Relaxed point defects in CdOF3Na3 (P4/mmm)

Each is one defect in a periodic cell, named by the atoms that it adds and removes. Nearby atoms may have rearranged, and its site needn't be the most stable one. Unless it was free, the lattice is the bulk crystal's, which may come from another functional.

One F vacancy (Cd9F26Na27O9, charge +1), relaxed in r2SCAN+rVV10:
71
Lattice="0 -9.6621 0 -3.2207 0 9.4323 -9.6621 3.2207 0" pbc="T T T"
O -1.597 -8.064 0.036
Cd -6.437 -6.441 0.018
O -8.072 -4.844 0.044
O -1.613 -4.832 0.004
O -8.039 -1.614 0.002
O -1.583 -1.599 0.042
O -8.06 1.618 0.045
O -4.826 1.609 0.01
Na -4.826 -8.056 2.407
Na -1.711 -7.941 2.391
F -3.261 -6.416 2.448
Na -4.843 -4.831 2.405
Na -1.61 -4.834 2.408
Na -7.957 -4.721 2.401
F -9.663 -3.258 2.449
F -3.242 -3.254 2.449
F -6.412 -3.191 2.445
Na -1.702 -1.722 2.4
Na -8.045 -1.612 2.406
Na -4.811 -1.614 2.408
F -6.397 -0.028 2.447
Na -7.952 1.5 2.405
F -6.508 -6.446 2.458
F -9.656 0.034 2.451
F -3.145 -0.001 2.453
F -4.828 -8.054 4.707
Na -6.439 -6.443 4.718
Na -3.228 -6.434 4.718
F -11.236 -4.856 4.662
F -8.09 -4.86 4.663
F -4.843 -4.835 4.718
F -1.61 -4.834 4.708
Na -9.659 -3.21 4.714
Na -6.432 -3.217 4.713
Na -3.225 -3.231 4.721
F -8.045 -1.611 4.706
F -4.812 -1.612 4.72
Na -9.659 -0.015 4.719
Na -6.428 -0.01 4.718
Na -3.219 0 4.715
F -11.232 1.632 4.667
F -8.083 1.631 4.669
Na -9.661 -6.445 4.875
Na -4.838 -8.04 7.012
F -9.672 -6.447 7.04
F -6.452 -6.444 6.984
F -3.217 -6.448 6.985
Na -11.266 -4.814 7.02
Na -8.048 -4.827 7.028
Na -4.83 -4.832 7.02
F -9.663 -3.227 6.979
F -6.441 -3.224 6.981
F -3.214 -3.218 6.99
Na -11.269 -1.611 7.02
Na -8.047 -1.61 7.02
Na -4.838 -1.623 7.017
F -9.658 0.005 6.984
F -6.428 0.001 6.982
F -3.206 -0.001 6.97
Na -11.268 1.589 7.023
Na -8.04 1.597 7.033
Cd -3.216 0.003 9.32
Cd -6.449 -6.437 9.418
Cd -3.221 -6.438 9.424
O -8.065 -4.832 9.427
Cd -9.649 -3.22 9.419
Cd -6.445 -3.231 9.419
O -8.028 -1.612 9.424
Cd -12.876 -0.011 9.426
Cd -9.645 -0.007 9.419
Cd -6.44 0.001 9.428
